Relaxed surfaces of PaAcO4 (R-3m)

Miller indices refer to the conventional cell with roughly a = 4.0 Å, c = 19.2 Å. A slab's termination, or an adsorbate's site, needn't be the most stable one. Unless it was free, the lattice is the bulk crystal's, which may come from another functional.

A (01-12) slab (5 Ac, 20 O and 5 Pa atoms), relaxed in r2SCAN:
30
Lattice="3.9939 0 0 0 6.8723 0 0 0 30.609" pbc="T T F"
O 0 6.595 8.036
O 1.997 3.801 8.069
Ac 0 2.334 8.714
Pa 1.997 5.739 8.9
O 1.997 0.975 9.505
O 0 4.722 9.785
O 1.997 5.555 11.168
O 0 2.492 11.252
Ac 1.997 1.139 12.029
Pa 0 4.547 12.048
O 0 6.595 12.782
O 1.997 3.612 12.909
O 0 4.323 14.412
O 1.997 1.359 14.581
Pa 1.997 3.391 15.305
Ac 0 6.827 15.305
O 1.997 5.422 16.028
O 0 2.459 16.197
O 1.997 3.169 17.7
O 0 0.186 17.827
Pa 0 2.234 18.561
Ac 1.997 5.642 18.58
O 1.997 1.226 19.441
O 0 4.289 19.357
O 0 2.06 20.824
O 1.997 5.806 21.104
Pa 1.997 1.042 21.709
Ac 0 4.448 21.895
O 1.997 2.98 22.54
O 0 0.187 22.573

A (01-18) slab (6 Ac, 24 O and 6 Pa atoms), relaxed in r2SCAN:
36
Lattice="3.9939 0 0 0 11.2687 0 0 0 26.1576" pbc="T T F"
O 3.591 9.613 7.815
O 0.003 1.562 8.05
Ac 2.002 2.887 8.154
O 0.135 7.186 8.285
Pa 2.169 8.3 8.281
O 0.016 4.466 8.37
Ac 3.939 0.053 9.897
O 2.112 6.931 9.923
O 1.896 9.652 9.863
Pa 0.062 5.553 10.094
O 1.962 1.561 10.283
O 2.024 4.333 10.276
O 0.059 6.841 11.849
O 0.024 4.034 11.909
Pa 1.99 2.745 12.105
Ac 2.019 8.454 12.109
O 3.964 1.481 12.241
O 0.012 9.991 12.256
O 1.967 1.233 13.879
O 2.008 3.992 13.865
Ac 0.022 5.529 14.011
Pa 3.987 11.238 14.016
O 2.021 9.949 14.211
O 2.056 7.142 14.272
O 3.959 1.154 15.837
O 0.027 9.65 15.845
Pa 2.059 8.43 16.026
Ac 1.942 2.662 16.223
O 0.115 7.052 16.198
O 3.893 4.331 16.257
Pa 0.172 5.683 17.84
O 2.131 6.797 17.835
O 2.013 9.517 17.75
Ac 0.005 11.096 17.966
O 2 1.152 18.07
O 1.594 4.37 18.305

A (0 2 -2 13) slab (9 Ac, 36 O and 9 Pa atoms), relaxed in r2SCAN with the first 22 atoms held:
54
Lattice="3.9939 0 0 1.9969 19.8062 0 0 0 25.7703" pbc="T T F"
O 3.994 13.313 11.087
O 3.994 7.395 11.292
Ac 1.997 8.966 11.345
O 3.994 10.536 11.399
O 3.994 4.618 11.604
Pa 1.997 3.36 11.911
O 3.994 2.101 12.218
O 1.997 15.99 12.422
Ac 3.994 17.56 12.476
O 1.997 19.13 12.53
O 1.997 13.213 12.734
Pa 3.994 11.954 13.041
O 1.997 10.696 13.348
O 1.997 4.778 13.553
Ac 3.994 6.348 13.607
O 1.997 7.918 13.66
O 1.997 2.001 13.865
Pa 3.994 0.742 14.172
O 3.994 19.29 14.479
O 3.994 13.373 14.683
Ac 1.997 14.943 14.737
O 3.994 16.513 14.791
O 4.008 1.841 8.047
Ac 2.012 3.18 7.982
O 4.001 4.855 7.978
O 2.413 18.33 8.115
Pa 3.841 17.075 8.707
O 1.904 15.955 8.829
Ac 3.991 11.56 9.142
O 1.996 13.238 9.191
O 1.995 10.297 9.256
O 1.997 7.029 9.42
Pa 3.999 5.967 9.7
Ac 0.055 0.476 9.996
O 1.997 4.547 10.004
O 4.104 18.55 10.162
O 2.029 1.916 10.27
O 3.92 15.862 10.484
Pa 1.967 14.501 10.762
O 3.98 10.576 14.991
Pa 1.96 9.384 15.281
O 3.892 8.01 15.657
O 4.029 2.173 15.755
Ac 2.053 3.619 15.832
O 4.1 5.274 15.878
O 1.978 19.216 16.122
Pa 3.814 18.026 16.241
O 1.98 13.609 16.826
O 2.303 16.86 16.805
O 1.983 10.614 16.884
Ac 3.979 12.307 16.909
O 1.875 7.779 17.341
Pa 3.77 6.723 17.374
O 2.445 5.311 17.922

A (01-15) slab (10 Ac, 40 O and 10 Pa atoms), relaxed in r2SCAN with the first 22 atoms held:
60
Lattice="7.9877 0 0 1.9969 8.6685 0 0 0 28.0438" pbc="T T F"
O 3.994 6.516 12.092
O 7.988 6.516 12.092
Ac 1.997 4.952 12.243
Ac 5.991 4.952 12.243
O 3.994 3.389 12.394
O 7.988 3.389 12.394
O 3.994 0.676 13.066
O 7.988 0.676 13.066
Pa 3.994 8.136 13.535
Pa 7.988 8.136 13.535
O 1.997 6.929 14.003
O 5.991 6.929 14.003
O 1.997 4.216 14.675
O 5.991 4.216 14.675
Ac 3.994 2.652 14.826
Ac 7.988 2.652 14.826
O 1.997 1.088 14.978
O 5.991 1.088 14.978
O 3.994 7.044 15.649
O 7.988 7.044 15.649
Pa 1.997 5.836 16.118
Pa 5.991 5.836 16.118
O 4.704 5.458 7.637
O 7.95 5.174 8.143
Pa 5.89 4.17 8.524
O 8.15 2.662 8.622
Pa 1.751 3.925 8.599
O 3.839 3.135 8.783
O 4.027 0.19 9.564
Ac 4.039 7.358 9.647
O 7.98 0.045 9.667
O 2.114 5.673 9.703
Ac 7.989 7.313 9.685
O 5.959 5.774 9.919
O 6.036 3.049 10.348
O 1.881 3.04 10.516
Pa 3.993 1.721 11.024
Pa 7.98 1.679 11.041
O 2.023 0.604 11.359
O 5.973 0.634 11.388
O 3.992 4.59 16.494
O 7.989 4.59 16.494
O 3.994 1.867 17.185
O 7.988 1.866 17.188
O 1.997 7.415 17.566
O 5.991 7.415 17.566
Ac 1.997 0.307 17.66
Ac 5.991 0.307 17.661
O 1.997 4.831 18.121
O 5.991 4.831 18.12
Pa 3.994 3.506 18.583
Pa 7.988 3.506 18.583
O 1.998 2.453 19.054
O 5.99 2.453 19.054
O 3.994 7.784 19.764
O 7.988 7.784 19.765
Ac 1.997 6.49 19.974
Ac 5.991 6.489 19.973
O 3.994 4.799 20.147
O 7.988 4.799 20.147

A (0 1 -1 11) slab (7 Ac, 28 O and 7 Pa atoms), relaxed in r2SCAN with the first 14 atoms held:
42
Lattice="3.9939 0 0 1.9969 14.239 0 0 0 26.4497" pbc="T T F"
O 3.994 4.82 11.407
Ac 1.997 6.332 11.833
O 3.994 7.844 12.259
O 3.994 10.615 12.618
Pa 1.997 11.911 12.619
O 3.994 13.206 12.621
O 1.997 1.739 12.979
Ac 3.994 3.251 13.406
O 1.997 4.763 13.832
O 1.997 7.535 14.19
Pa 3.994 8.83 14.192
O 1.997 10.126 14.194
O 1.997 12.897 14.552
Ac 1.997 0.17 14.978
O 3.994 7.518 7.708
O 3.994 4.981 7.848
Pa 1.997 6.57 8.028
O 3.994 11.196 8.465
Ac 1.997 12.535 8.752
O 3.994 14.086 9.205
O 1.997 2.68 9.367
Pa 3.994 3.683 9.563
O 1.997 5.214 9.554
O 1.997 7.847 9.627
Ac 3.994 9.513 10.182
O 1.997 10.925 10.635
O 3.994 2.073 10.998
O 1.997 13.693 11.037
Pa 1.997 0.677 11.073
O 3.994 1.744 15.368
O 3.994 4.37 15.729
Pa 1.997 5.852 15.826
O 3.994 6.992 15.756
O 3.994 9.708 16.081
Ac 1.997 11.393 16.648
O 3.994 12.742 16.696
Pa 3.994 2.834 17.142
O 1.997 1.697 17.26
O 1.997 4.117 17.377
O 1.997 6.812 17.617
Ac 3.994 8.341 18.103
O 1.997 9.647 18.414
